Relaxed structures: LaZnAl2Ge

Superlattices of LaZnAl2Ge and LaZnGa2Ge were built with (001) interfaces. Each has n planes of Al and then n of Ga, and n was varied. Indices refer to the conventional cell of the ordered crystal (I4mm). Each stands free: its atoms and lattice relaxed, so the two kinds of layer share one in-plane lattice. The two pure crystals are given unstrained, in the same structure.

LaZnAlGaGe (P4mm), 1 + 1 superlattice, relaxed in PBEsol (VASP):
{"group": "P4mm", "cell": {"a": 4.283, "c": 10.652}, "sites": [["Al", "2c", 0, 0.5, 0.7512], ["Ga", "2c", 0, 0.5, 0.2526], ["Ge", "1a", 0, 0, 0.3967], ["Ge", "1b", 0.5, 0.5, 0.8994], ["La", "1a", 0, 0, 0.0059], ["La", "1b", 0.5, 0.5, 0.4978], ["Zn", "1a", 0, 0, 0.6265], ["Zn", "1b", 0.5, 0.5, 0.1308]]}

LaZnAlGaGe (P4mm), 2 + 2 superlattice, relaxed in r2SCAN (VASP):
{"group": "P4mm", "cell": {"a": 4.368, "c": 20.981}, "sites": [["Al", "2c", 0, 0.5, 0.6245], ["Al", "2c", 0, 0.5, 0.8776], ["Ga", "2c", 0, 0.5, 0.128], ["Ga", "2c", 0, 0.5, 0.3753], ["Ge", "1a", 0, 0, 0.1983], ["Ge", "1a", 0, 0, 0.6968], ["Ge", "1b", 0.5, 0.5, 0.4456], ["Ge", "1b", 0.5, 0.5, 0.9495], ["La", "1a", 0, 0, 0.0031], ["La", "1a", 0, 0, 0.497], ["La", "1b", 0.5, 0.5, 0.2495], ["La", "1b", 0.5, 0.5, 0.7508], ["Zn", "1a", 0, 0, 0.3157], ["Zn", "1a", 0, 0, 0.8163], ["Zn", "1b", 0.5, 0.5, 0.0682], ["Zn", "1b", 0.5, 0.5, 0.5632]]}

LaZnAlGaGe (P4mm), 2 + 2 superlattice, relaxed in PBEsol (VASP):
{"group": "P4mm", "cell": {"a": 4.289, "c": 21.242}, "sites": [["Al", "2c", 0, 0.5, 0.6239], ["Al", "2c", 0, 0.5, 0.8776], ["Ga", "2c", 0, 0.5, 0.1281], ["Ga", "2c", 0, 0.5, 0.3747], ["Ge", "1a", 0, 0, 0.1994], ["Ge", "1a", 0, 0, 0.6982], ["Ge", "1b", 0.5, 0.5, 0.4463], ["Ge", "1b", 0.5, 0.5, 0.9515], ["La", "1a", 0, 0, 0.0042], ["La", "1a", 0, 0, 0.4974], ["La", "1b", 0.5, 0.5, 0.2503], ["La", "1b", 0.5, 0.5, 0.7512], ["Zn", "1a", 0, 0, 0.3142], ["Zn", "1a", 0, 0, 0.8147], ["Zn", "1b", 0.5, 0.5, 0.0674], ["Zn", "1b", 0.5, 0.5, 0.5613]]}

LaZnGa2Ge (I4mm), relaxed in PBEsol (VASP):
{"group": "I4mm", "cell": {"a": 4.439, "c": 9.969}, "sites": [["Ga", "4b", 0, 0.5, 0.2535], ["Ge", "2a", 0, 0, 0.3922], ["La", "2a", 0, 0, 0.9978], ["Zn", "2a", 0, 0, 0.6353]]}
